Relaxed surfaces of GaMn4Co5 (C2/m)

Miller indices refer to the conventional cell with roughly a = 12.1 Å, b = 4.0 Å, c = 4.9 Å, beta = 105.8°. A slab's termination, or an adsorbate's site, needn't be the most stable one. Unless it was free, the lattice is the bulk crystal's, which may come from another functional.

A (510) slab with H added as an adsorbate (Co20Ga4HMn16, net moment 70.9 μB), relaxed in RPBE with the first 20 atoms held:
41
Lattice="4.9918 0 0 -1.6807 11.7397 0 0 0 20.4635" pbc="T T F"
Ga 1.618 9.416 5.814
Mn 4.912 0.011 5.89
Mn 1.65 2.361 5.892
Mn 3.297 4.759 5.915
Mn 0.037 7.068 5.95
Co 4.149 2.399 6.012
Co 0.792 4.691 5.99
Co 2.551 7.12 5.994
Co -0.876 9.396 6.023
Co 0.736 11.734 6.027
Co 0.783 1.178 7.928
Mn 3.287 1.205 7.936
Co 2.497 3.544 7.936
Mn -0.045 10.584 7.943
Mn -0.009 3.557 7.966
Ga 1.646 5.911 7.991
Co 4.139 5.907 7.99
Mn 3.276 8.244 7.977
Co 0.785 8.283 8.024
Co 2.447 10.588 7.994
Co 0.794 11.736 9.937
Mn 4.976 0.041 9.986
Ga 1.62 2.373 9.974
Co 4.116 2.383 9.995
Co 0.765 4.742 10.023
Mn 3.274 4.726 9.997
Mn -0.027 7.08 10.024
Co 2.473 7.103 10.041
Co -0.868 9.435 9.965
Mn 1.624 9.437 10.018
Co 4.093 5.91 11.946
Co 0.844 8.284 11.932
Co 2.452 10.621 11.933
Co 0.697 1.162 11.968
Mn 3.22 1.206 12.011
Co 2.459 3.594 11.999
Mn -0.025 3.539 12.054
Mn 1.606 5.914 12.078
Mn 3.338 8.278 12.069
Ga -0.042 10.606 12.141
H 1.38 4.31 13.064

A (510) slab with H added as an adsorbate (Co20Ga4HMn16, net moment 71.1 μB), relaxed in RPBE with the first 20 atoms held:
41
Lattice="4.9918 0 0 -1.6807 11.7397 0 0 0 20.4635" pbc="T T F"
Ga 1.618 9.416 5.814
Mn 4.912 0.011 5.89
Mn 1.65 2.361 5.892
Mn 3.297 4.759 5.915
Mn 0.037 7.068 5.95
Co 4.149 2.399 6.012
Co 0.792 4.691 5.99
Co 2.551 7.12 5.994
Co -0.876 9.396 6.023
Co 0.736 11.734 6.027
Co 0.783 1.178 7.928
Mn 3.287 1.205 7.936
Co 2.497 3.544 7.936
Mn -0.045 10.584 7.943
Mn -0.009 3.557 7.966
Ga 1.646 5.911 7.991
Co 4.139 5.907 7.99
Mn 3.276 8.244 7.977
Co 0.785 8.283 8.024
Co 2.447 10.588 7.994
Co 2.483 0.005 9.945
Mn 4.984 0.044 9.989
Ga 1.614 2.371 9.962
Co 4.113 2.378 9.983
Co 0.756 4.737 10.028
Mn 3.264 4.721 10.004
Mn -0.03 7.078 10.029
Co 2.473 7.105 10.035
Co -0.865 9.435 9.967
Mn 1.626 9.441 10.022
Co 4.087 5.886 11.947
Co 0.843 8.291 11.939
Co 2.473 10.636 11.937
Co 0.724 1.177 12.007
Mn 3.25 1.21 12.04
Co 2.435 3.584 11.992
Mn -0.066 3.541 12.071
Mn 1.595 5.917 12.073
Mn 3.339 8.277 12.069
Ga -0.027 10.615 12.142
H 1.405 2.497 12.887

A (510) slab with H added as an adsorbate (Co20Ga4HMn16, net moment 71 μB), relaxed in RPBE with the first 20 atoms held:
41
Lattice="4.9918 0 0 -1.6807 11.7397 0 0 0 20.4635" pbc="T T F"
Ga 1.618 9.416 5.814
Mn 4.912 0.011 5.89
Mn 1.65 2.361 5.892
Mn 3.297 4.759 5.915
Mn 0.037 7.068 5.95
Co 4.149 2.399 6.012
Co 0.792 4.691 5.99
Co 2.551 7.12 5.994
Co -0.876 9.396 6.023
Co 0.736 11.734 6.027
Co 0.783 1.178 7.928
Mn 3.287 1.205 7.936
Co 2.497 3.544 7.936
Mn -0.045 10.584 7.943
Mn -0.009 3.557 7.966
Ga 1.646 5.911 7.991
Co 4.139 5.907 7.99
Mn 3.276 8.244 7.977
Co 0.785 8.283 8.024
Co 2.447 10.588 7.994
Co 0.794 11.738 9.94
Mn 4.976 0.036 9.99
Ga 1.616 2.372 9.975
Co 4.115 2.377 9.975
Co 0.773 4.741 10.03
Mn 3.274 4.732 10.002
Mn -0.025 7.078 10.004
Co 2.478 7.105 10.044
Co -0.872 9.431 9.973
Mn 1.622 9.435 10.025
Co 2.446 10.618 11.945
Co 0.713 1.156 11.973
Mn 3.226 1.21 12.011
Co 2.491 3.596 11.973
Co 4.135 5.897 11.972
Co 0.832 8.267 11.969
Mn -0.016 3.532 12.051
Mn 1.642 5.918 12.098
Mn 3.318 8.269 12.099
Ga -0.041 10.593 12.143
H 0.125 6.98 12.887
